Relaxed structures from a DFT study of these cases:
- bulk wurtzite Ga0.67Sc0.33N; ordered alloy with zigzag chains of the rarer cation, stress-free
- bulk fcc Pt; stress-free
- a shorted capacitor of wurtzite Ga0.67Sc0.33N (0001) between Pt(111) electrodes; 8 cation planes thick, ordered alloy with zigzag chains of the rarer cation, fcc Pt strained to fit the film, abrupt single-domain model

They can include metastable forms, forms that only their symmetry keeps from distorting, and reference structures, such as a clean host or a free molecule. Many lattices were held, and may come from another functional. Learned potentials proposed many of the starting structures, and made any amorphous part.

A periodic stack of film and electrode (16 Ga, 24 N, 20 Pt and 8 Sc atoms), relaxed in r2SCAN+rVV10 with its third lattice vector free:
68
Lattice="5.7246 0 0 -2.8623 4.9581 0 -2.5354 -1.2396 32.1456" pbc="T T T"
Ga 2.902 1.701 0.046
Ga -0.004 0.025 0.095
N 0.068 3.249 1.852
N 2.93 1.78 1.985
N -0.086 0.036 2.076
Sc 1.967 0.017 2.539
Ga -0.943 1.741 2.569
Ga 1.882 3.312 2.568
N -1.017 1.794 4.52
N 1.832 3.249 4.519
N 1.989 0.034 4.654
Sc -0.056 0.039 5.126
Ga 2.866 1.727 5.155
Ga 0.005 3.31 5.174
N 2.932 1.79 7.105
N 0.069 3.241 7.118
N -0.085 0.035 7.242
Sc 1.961 0.037 7.71
Ga -0.961 1.721 7.757
Ga 1.903 3.305 7.757
N -1.028 1.783 9.702
N 1.836 3.231 9.701
N 1.991 0.028 9.834
Sc -0.058 0.028 10.295
Ga 2.865 1.716 10.349
Ga 0.004 3.297 10.349
N 2.939 1.783 12.293
N 0.079 3.221 12.293
N -0.087 0.022 12.415
Sc 1.966 0.022 12.863
Ga -0.955 1.708 12.938
Ga 1.91 3.295 12.949
N -1.02 1.773 14.885
N 1.846 3.223 14.899
N 2.003 0.018 14.971
Sc -0.034 0.025 15.467
Ga 2.871 1.688 15.531
Ga -0.001 3.299 15.525
N 2.926 1.743 17.481
N 0.056 3.238 17.475
N -0.084 0.028 17.584
Ga 1.91 3.3 18.105
Sc 1.956 0.007 18.196
Ga -0.96 1.696 18.185
Pt -1.127 2.797 20.514
Pt 3.189 0.339 20.616
Pt 0.312 0.365 20.561
Pt 1.754 2.841 20.551
Pt -1.097 -0.473 22.844
Pt 1.743 -0.46 22.807
Pt -2.543 2.031 22.828
Pt 0.312 2.013 22.818
Pt -1.097 1.19 25.049
Pt 1.758 1.183 25.045
Pt -2.547 3.676 25.033
Pt 0.312 3.671 24.99
Pt -2.468 0.324 27.214
Pt -4.056 2.861 27.2
Pt -1.092 2.952 27.193
Pt 0.334 0.39 27.277
Pt -2.543 2.048 29.185
Pt 1.876 -0.268 29.524
Pt 0.145 2.075 29.526
Pt -0.962 -0.579 29.574
N 2.15 0.233 31.526
N -0.382 2.099 31.53
N -0.716 -1.034 31.627
Sc -2.501 2.064 31.857
